Relaxed structures from a DFT study of the fcc Cu(111) / 12 S atoms per nm² / fcc Cu(111) junction

They can include metastable forms and reference structures, such as a clean host or a free molecule. Learned potentials proposed many of the starting structures, and made any amorphous part.

One of the parted halves (Cu62S4), relaxed in r2SCAN with the first 24 atoms held:
66
Lattice="8.7585 0 0 -4.3793 7.5851 0 0 0 36" pbc="T T F"
Cu 2.92 0 6.5
Cu 7.299 0 6.5
Cu 0.73 1.264 6.5
Cu 5.109 1.264 6.5
Cu -1.46 2.528 6.5
Cu 2.92 2.528 6.5
Cu 0.73 3.793 6.5
Cu 5.109 3.793 6.5
Cu -1.46 5.057 6.5
Cu 2.92 5.057 6.5
Cu -3.649 6.321 6.5
Cu 0.73 6.321 6.5
Cu 1.46 0 8.564
Cu 5.839 0 8.564
Cu -0.73 1.264 8.564
Cu 3.649 1.264 8.564
Cu 1.46 2.528 8.564
Cu 5.839 2.528 8.564
Cu -0.73 3.793 8.564
Cu 3.649 3.793 8.564
Cu -2.92 5.057 8.564
Cu 1.46 5.057 8.564
Cu -0.73 6.321 8.564
Cu 3.649 6.321 8.564
Cu 0.006 0.007 10.638
Cu 4.375 0 10.61
Cu 2.193 1.268 10.638
Cu 6.569 1.256 10.607
Cu 0.014 2.517 10.626
Cu 4.379 2.528 10.637
Cu -2.183 3.791 10.595
Cu 2.209 3.794 10.607
Cu 0.011 5.056 10.596
Cu 4.393 5.069 10.608
Cu -2.189 6.333 10.64
Cu 2.202 6.326 10.638
Cu 7.306 2.511 12.645
Cu 0.762 3.79 12.644
Cu -1.445 5.055 12.65
Cu 2.932 0.027 12.722
Cu 7.314 0.021 12.728
Cu 0.752 1.247 12.747
Cu 5.112 1.24 12.675
Cu 2.915 2.536 12.729
Cu 5.126 3.81 12.661
Cu 2.958 5.052 12.675
Cu -3.658 6.335 12.722
Cu 0.728 6.326 12.664
Cu 5.877 2.492 14.637
Cu -0.72 3.792 14.617
Cu 1.486 5.011 14.641
Cu 5.808 5.049 14.71
Cu -0.698 6.353 14.711
Cu 5.825 0.035 14.762
Cu -0.704 1.251 14.82
Cu 3.651 1.278 14.815
Cu 1.47 2.505 14.815
Cu 3.639 3.831 14.765
Cu 3.651 6.335 14.808
Cu -2.897 7.561 14.849
S 4.528 2.652 16.455
S 2.022 6.261 16.452
S -0.066 2.655 16.581
S -2.047 6.079 16.557
Cu 6.579 3.692 16.687
Cu 0.094 5.003 16.685

One of the parted halves (Cu64S4), relaxed in r2SCAN with the first 24 atoms held:
68
Lattice="8.7585 0 0 -4.3793 7.5851 0 0 0 36" pbc="T T F"
Cu 3.521 1.14 27.093
Cu 7.9 1.14 27.093
Cu 1.331 2.404 27.093
Cu 5.71 2.404 27.093
Cu -0.859 3.668 27.093
Cu 3.521 3.668 27.093
Cu 1.331 4.933 27.093
Cu 5.71 4.933 27.093
Cu -0.859 6.197 27.093
Cu 3.521 6.197 27.093
Cu -3.048 7.461 27.093
Cu 1.331 7.461 27.093
Cu 2.061 1.14 29.157
Cu 6.44 1.14 29.157
Cu -0.129 2.404 29.157
Cu 4.251 2.404 29.157
Cu 2.061 3.668 29.157
Cu 6.44 3.668 29.157
Cu -0.129 4.933 29.157
Cu 4.251 4.933 29.157
Cu -2.318 6.197 29.157
Cu 2.061 6.197 29.157
Cu -0.129 7.461 29.157
Cu 4.251 7.461 29.157
S -3.547 6.213 17.565
Cu 0.186 0.265 18.785
Cu 4.59 4.563 18.78
Cu -1.809 6.196 18.844
Cu 6.501 2.494 18.865
S -0.098 2.435 18.957
S 4.298 2.401 19.028
S 0.419 6.201 19.202
Cu 1.353 4.909 20.833
Cu 3.566 6.191 20.827
Cu 1.354 7.486 20.847
Cu 3.5 1.143 20.88
Cu 7.871 1.125 20.892
Cu 1.299 2.373 20.871
Cu -0.878 3.675 20.882
Cu 3.5 3.678 20.891
Cu 5.738 4.956 20.943
Cu -3.028 7.429 20.93
Cu 5.663 2.418 21.068
Cu -0.859 6.204 21.065
Cu 2.055 1.143 22.936
Cu 2.039 3.667 22.906
Cu 4.229 4.929 22.947
Cu 2.047 6.189 22.914
Cu 4.226 7.453 22.941
Cu 6.437 1.118 22.969
Cu -0.141 2.402 22.972
Cu 4.223 2.405 23.023
Cu 6.45 3.682 22.995
Cu -0.128 4.909 23
Cu -2.325 6.2 23.012
Cu -0.124 7.492 23.005
Cu 0.595 1.13 25.015
Cu 2.774 2.405 25.033
Cu 7.168 2.401 25.04
Cu 0.603 3.659 25.039
Cu 4.975 3.678 25.037
Cu 2.78 4.93 25.015
Cu 0.606 6.197 25.028
Cu 4.969 6.195 25.027
Cu 2.785 7.449 25.03
Cu -1.594 7.469 25.047
Cu 4.983 1.146 25.058
Cu -1.589 4.936 25.061

One of the parted halves (Cu63S4), relaxed in r2SCAN with the first 24 atoms held:
67
Lattice="8.7585 0 0 -4.3793 7.5851 0 0 0 36" pbc="T T F"
Cu 2.92 0 6.5
Cu 7.299 0 6.5
Cu 0.73 1.264 6.5
Cu 5.109 1.264 6.5
Cu -1.46 2.528 6.5
Cu 2.92 2.528 6.5
Cu 0.73 3.793 6.5
Cu 5.109 3.793 6.5
Cu -1.46 5.057 6.5
Cu 2.92 5.057 6.5
Cu -3.649 6.321 6.5
Cu 0.73 6.321 6.5
Cu 1.46 0 8.564
Cu 5.839 0 8.564
Cu -0.73 1.264 8.564
Cu 3.649 1.264 8.564
Cu 1.46 2.528 8.564
Cu 5.839 2.528 8.564
Cu -0.73 3.793 8.564
Cu 3.649 3.793 8.564
Cu -2.92 5.057 8.564
Cu 1.46 5.057 8.564
Cu -0.73 6.321 8.564
Cu 3.649 6.321 8.564
Cu 4.392 0.01 10.642
Cu 2.197 1.27 10.601
Cu 6.577 1.256 10.635
Cu 0.001 2.53 10.6
Cu 4.399 2.524 10.626
Cu -2.185 3.784 10.643
Cu 2.209 3.795 10.637
Cu 4.393 5.049 10.621
Cu 0.009 5.065 10.591
Cu -2.183 6.326 10.601
Cu 2.209 6.318 10.621
Cu 4.378 7.58 10.639
Cu 0.724 3.811 12.635
Cu 2.919 0.016 12.671
Cu 0.736 1.274 12.655
Cu 5.138 1.275 12.749
Cu -1.441 2.504 12.71
Cu 2.967 2.509 12.683
Cu 5.11 3.78 12.725
Cu -1.445 5.063 12.653
Cu 2.964 5.062 12.716
Cu -3.626 6.311 12.685
Cu 0.762 6.319 12.667
Cu 2.918 7.579 12.737
Cu 1.486 2.554 14.598
Cu -0.726 6.308 14.638
Cu 1.475 0.044 14.697
Cu -0.698 3.761 14.702
Cu 1.501 5.076 14.69
Cu 5.805 5.061 14.719
Cu 5.855 0.001 14.822
Cu -0.723 1.258 14.798
Cu 3.672 1.261 14.819
Cu 5.855 2.534 14.844
Cu 3.65 3.775 14.827
Cu 3.66 6.329 14.787
S -2.064 3.996 16.549
S 1.956 3.716 16.63
S -0.033 7.4 16.609
Cu 0.095 5.074 16.727
Cu -2.152 6.4 16.738
S -4.237 7.342 16.707
Cu 0.997 1.737 16.771

One of the parted halves (Cu63S4), relaxed in r2SCAN with the first 24 atoms held:
67
Lattice="8.7585 0 0 -4.3793 7.5851 0 0 0 36" pbc="T T F"
Cu 3.521 1.14 27.093
Cu 7.9 1.14 27.093
Cu 1.331 2.404 27.093
Cu 5.71 2.404 27.093
Cu -0.859 3.668 27.093
Cu 3.521 3.668 27.093
Cu 1.331 4.933 27.093
Cu 5.71 4.933 27.093
Cu -0.859 6.197 27.093
Cu 3.521 6.197 27.093
Cu -3.048 7.461 27.093
Cu 1.331 7.461 27.093
Cu 2.061 1.14 29.157
Cu 6.44 1.14 29.157
Cu -0.129 2.404 29.157
Cu 4.251 2.404 29.157
Cu 2.061 3.668 29.157
Cu 6.44 3.668 29.157
Cu -0.129 4.933 29.157
Cu 4.251 4.933 29.157
Cu -2.318 6.197 29.157
Cu 2.061 6.197 29.157
Cu -0.129 7.461 29.157
Cu 4.251 7.461 29.157
Cu 7.212 2.458 18.928
Cu 4.77 4.896 18.89
S 2.629 5.168 18.949
Cu 2.84 7.445 18.915
S -1.794 4.747 19.029
S 5.193 1.13 19.103
S 0.403 1.181 19.052
Cu 3.513 1.138 20.816
Cu 1.32 2.405 20.832
Cu -0.891 6.193 20.829
Cu -3.058 7.467 20.839
Cu 5.679 2.435 20.95
Cu 3.5 3.663 20.862
Cu 1.325 4.924 20.872
Cu 1.296 7.417 20.939
Cu 7.871 1.135 21.02
Cu -0.841 3.68 20.965
Cu 3.547 6.175 20.954
Cu 5.725 4.931 21.061
Cu 2.06 1.145 22.908
Cu 4.216 2.417 22.946
Cu 2.03 3.654 22.922
Cu -0.125 4.953 22.94
Cu -0.163 7.453 22.935
Cu 6.429 1.134 23.001
Cu -0.139 2.418 22.99
Cu 6.428 3.638 23.023
Cu 4.237 4.918 23.001
Cu -2.334 6.233 22.975
Cu 2.041 6.206 22.971
Cu 4.24 7.436 22.987
Cu 0.604 1.138 25.015
Cu 4.963 1.142 25.015
Cu 2.775 2.407 25.022
Cu 0.594 3.678 25.037
Cu -1.589 4.94 25.02
Cu 2.773 4.927 25.019
Cu 0.588 6.204 25.036
Cu -1.596 7.471 25.032
Cu 7.168 2.398 25.066
Cu 4.968 3.661 25.057
Cu 4.976 6.191 25.056
Cu 2.784 7.456 25.055

One of the parted halves (Cu64S4), relaxed in r2SCAN with the first 24 atoms held:
68
Lattice="8.7585 0 0 -4.3793 7.5851 0 0 0 36" pbc="T T F"
Cu 2.92 0 6.5
Cu 7.299 0 6.5
Cu 0.73 1.264 6.5
Cu 5.109 1.264 6.5
Cu -1.46 2.528 6.5
Cu 2.92 2.528 6.5
Cu 0.73 3.793 6.5
Cu 5.109 3.793 6.5
Cu -1.46 5.057 6.5
Cu 2.92 5.057 6.5
Cu -3.649 6.321 6.5
Cu 0.73 6.321 6.5
Cu 1.46 0 8.564
Cu 5.839 0 8.564
Cu -0.73 1.264 8.564
Cu 3.649 1.264 8.564
Cu 1.46 2.528 8.564
Cu 5.839 2.528 8.564
Cu -0.73 3.793 8.564
Cu 3.649 3.793 8.564
Cu -2.92 5.057 8.564
Cu 1.46 5.057 8.564
Cu -0.73 6.321 8.564
Cu 3.649 6.321 8.564
Cu 0.004 0.006 10.625
Cu 2.197 1.274 10.64
Cu 6.57 1.258 10.625
Cu 0.006 2.526 10.612
Cu 4.376 2.523 10.64
Cu -2.185 3.79 10.61
Cu 2.207 3.786 10.64
Cu 0.011 5.055 10.611
Cu 4.385 5.058 10.612
Cu -2.184 6.325 10.611
Cu 2.204 6.32 10.627
Cu 0.01 7.584 10.613
Cu 2.946 0.004 12.662
Cu 7.312 0 12.695
Cu 5.104 1.249 12.705
Cu 0.739 1.287 12.706
Cu -1.449 2.524 12.673
Cu 0.739 3.778 12.658
Cu 5.113 3.802 12.658
Cu 2.954 5.047 12.704
Cu -1.447 5.057 12.673
Cu -3.64 6.324 12.674
Cu 0.746 6.323 12.675
Cu 2.933 2.527 12.797
Cu 5.834 2.514 14.648
Cu 1.49 5.051 14.647
Cu 1.462 0.02 14.652
Cu -0.719 3.761 14.708
Cu 5.821 5.067 14.708
Cu -0.696 6.335 14.713
Cu 5.865 0.008 14.771
Cu 8.036 1.243 14.772
Cu 3.643 6.332 14.77
Cu 3.644 1.235 14.857
Cu 1.454 2.556 14.853
Cu 3.688 3.792 14.854
S 5.434 3.663 16.614
S 0.684 4.138 16.61
S -1.723 7.358 16.616
Cu -1.456 5.048 16.748
Cu 6.424 1.661 16.83
Cu 1.921 5.999 16.827
Cu -3.952 7.506 16.832
S 7.305 0 17.865

One of the parted halves (Cu62S4), relaxed in r2SCAN with the first 24 atoms held:
66
Lattice="8.7585 0 0 -4.3793 7.5851 0 0 0 36" pbc="T T F"
Cu 3.521 1.14 27.093
Cu 7.9 1.14 27.093
Cu 1.331 2.404 27.093
Cu 5.71 2.404 27.093
Cu -0.859 3.668 27.093
Cu 3.521 3.668 27.093
Cu 1.331 4.933 27.093
Cu 5.71 4.933 27.093
Cu -0.859 6.197 27.093
Cu 3.521 6.197 27.093
Cu -3.048 7.461 27.093
Cu 1.331 7.461 27.093
Cu 2.061 1.14 29.157
Cu 6.44 1.14 29.157
Cu -0.129 2.404 29.157
Cu 4.251 2.404 29.157
Cu 2.061 3.668 29.157
Cu 6.44 3.668 29.157
Cu -0.129 4.933 29.157
Cu 4.251 4.933 29.157
Cu -2.318 6.197 29.157
Cu 2.061 6.197 29.157
Cu -0.129 7.461 29.157
Cu 4.251 7.461 29.157
Cu -3.956 7.394 18.926
Cu 2.757 4.87 18.966
S 2.647 7.197 18.961
S 0.714 3.727 19.192
S 4.807 3.741 19.192
S -1.768 7.451 19.181
Cu 7.879 1.134 20.838
Cu 5.689 2.405 20.836
Cu -0.884 3.658 20.84
Cu 3.523 1.153 20.857
Cu 1.318 2.358 20.876
Cu 5.712 4.966 20.868
Cu -0.878 6.17 20.861
Cu 1.327 7.479 20.862
Cu 3.46 3.64 21.002
Cu 1.29 4.979 20.988
Cu 3.532 6.204 20.957
Cu -3.045 7.476 21.103
Cu 6.414 1.157 22.915
Cu -0.157 2.385 22.927
Cu 6.435 3.664 22.92
Cu -0.134 7.453 22.915
Cu 2.056 1.182 23.008
Cu 4.234 2.382 22.967
Cu 2.042 3.666 22.998
Cu -0.171 4.939 22.965
Cu 4.232 4.949 22.987
Cu -2.337 6.161 23.006
Cu 2.033 6.196 22.984
Cu 4.227 7.469 23.011
Cu 0.592 1.149 25.049
Cu 4.974 1.133 25.025
Cu 7.157 2.4 25.019
Cu 0.583 3.663 25.02
Cu 4.979 3.666 25.014
Cu -1.6 4.92 25.047
Cu 0.583 6.194 25.039
Cu -1.588 7.46 25.022
Cu 2.771 7.469 25.028
Cu 2.792 2.41 25.061
Cu 2.78 4.937 25.053
Cu 4.972 6.2 25.062

One of the parted halves (Cu62S4), relaxed in r2SCAN with the first 24 atoms held:
66
Lattice="8.7585 0 0 -4.3793 7.5851 0 0 0 36" pbc="T T F"
Cu 2.92 0 6.5
Cu 7.299 0 6.5
Cu 0.73 1.264 6.5
Cu 5.109 1.264 6.5
Cu -1.46 2.528 6.5
Cu 2.92 2.528 6.5
Cu 0.73 3.793 6.5
Cu 5.109 3.793 6.5
Cu -1.46 5.057 6.5
Cu 2.92 5.057 6.5
Cu -3.649 6.321 6.5
Cu 0.73 6.321 6.5
Cu 1.46 0 8.564
Cu 5.839 0 8.564
Cu -0.73 1.264 8.564
Cu 3.649 1.264 8.564
Cu 1.46 2.528 8.564
Cu 5.839 2.528 8.564
Cu -0.73 3.793 8.564
Cu 3.649 3.793 8.564
Cu -2.92 5.057 8.564
Cu 1.46 5.057 8.564
Cu -0.73 6.321 8.564
Cu 3.649 6.321 8.564
Cu 4.386 0.004 10.639
Cu 2.206 1.253 10.627
Cu 6.571 1.263 10.639
Cu 0.01 2.525 10.597
Cu 4.401 2.528 10.608
Cu -2.173 3.803 10.61
Cu 2.203 3.791 10.597
Cu 0.002 5.067 10.642
Cu 4.394 5.061 10.639
Cu -2.181 6.326 10.639
Cu 2.188 6.319 10.61
Cu 4.383 7.575 10.609
Cu 0.742 1.244 12.647
Cu 2.957 2.524 12.645
Cu 5.11 1.27 12.733
Cu -1.436 2.543 12.664
Cu 0.75 3.788 12.652
Cu 5.153 3.787 12.677
Cu -1.463 5.068 12.725
Cu 2.923 5.059 12.667
Cu -3.629 6.339 12.731
Cu 0.748 6.346 12.723
Cu -1.432 7.566 12.747
Cu 2.928 7.559 12.677
Cu -0.683 1.224 14.642
Cu 1.477 2.525 14.62
Cu 3.683 3.742 14.645
Cu -0.752 3.783 14.715
Cu 1.501 5.086 14.713
Cu 5.848 0.011 14.818
Cu 3.667 1.239 14.818
Cu 5.837 2.564 14.767
Cu -2.911 5.068 14.813
Cu 3.644 6.353 14.767
Cu -2.885 7.57 14.822
Cu -0.699 6.295 14.85
S 6.726 1.383 16.456
S 4.219 4.992 16.455
S 2.132 1.387 16.586
S 0.153 4.817 16.558
Cu 0.019 2.425 16.69
Cu 2.293 3.734 16.69

One of the parted halves (Cu64S4), relaxed in r2SCAN with the first 24 atoms held:
68
Lattice="8.7585 0 0 -4.3793 7.5851 0 0 0 36" pbc="T T F"
Cu 3.521 1.14 27.093
Cu 7.9 1.14 27.093
Cu 1.331 2.404 27.093
Cu 5.71 2.404 27.093
Cu -0.859 3.668 27.093
Cu 3.521 3.668 27.093
Cu 1.331 4.933 27.093
Cu 5.71 4.933 27.093
Cu -0.859 6.197 27.093
Cu 3.521 6.197 27.093
Cu -3.048 7.461 27.093
Cu 1.331 7.461 27.093
Cu 2.061 1.14 29.157
Cu 6.44 1.14 29.157
Cu -0.129 2.404 29.157
Cu 4.251 2.404 29.157
Cu 2.061 3.668 29.157
Cu 6.44 3.668 29.157
Cu -0.129 4.933 29.157
Cu 4.251 4.933 29.157
Cu -2.318 6.197 29.157
Cu 2.061 6.197 29.157
Cu -0.129 7.461 29.157
Cu 4.251 7.461 29.157
S -0.024 3.001 18.84
Cu -0.959 5.004 18.842
S 2.497 6.578 18.843
Cu 4.7 6.789 18.843
Cu 6.556 2.783 18.862
Cu 3.413 4.591 18.86
S -1.877 6.993 18.903
S 4.366 2.613 18.958
Cu 3.508 1.137 20.723
Cu 1.27 2.426 20.846
Cu 1.366 7.427 20.848
Cu 7.89 1.138 20.871
Cu 1.319 4.932 20.867
Cu 5.695 4.923 20.892
Cu 5.659 2.355 21.037
Cu 3.49 3.605 21.037
Cu -0.903 3.666 20.963
Cu -0.858 6.226 20.956
Cu 3.526 6.165 20.963
Cu -3.041 7.483 20.956
Cu 2.059 1.165 22.909
Cu -0.125 7.483 22.908
Cu 6.44 1.113 22.967
Cu -0.148 2.384 22.972
Cu 4.222 2.376 23.031
Cu 2.02 3.666 22.965
Cu 6.423 3.668 22.99
Cu -0.149 4.942 22.961
Cu 4.241 4.928 22.99
Cu -2.338 6.184 22.991
Cu 2.034 6.18 22.971
Cu 4.249 7.458 22.961
Cu 0.603 1.14 25.03
Cu 4.981 1.13 25.045
Cu 2.773 2.406 25.044
Cu 7.164 2.399 25.04
Cu 0.588 3.668 25.026
Cu 4.975 3.668 25.046
Cu -1.593 4.936 25.048
Cu 2.779 4.93 25.041
Cu 0.591 6.204 25.03
Cu 4.976 6.199 25.048
Cu -1.588 7.471 25.004
Cu 2.79 7.454 25.027
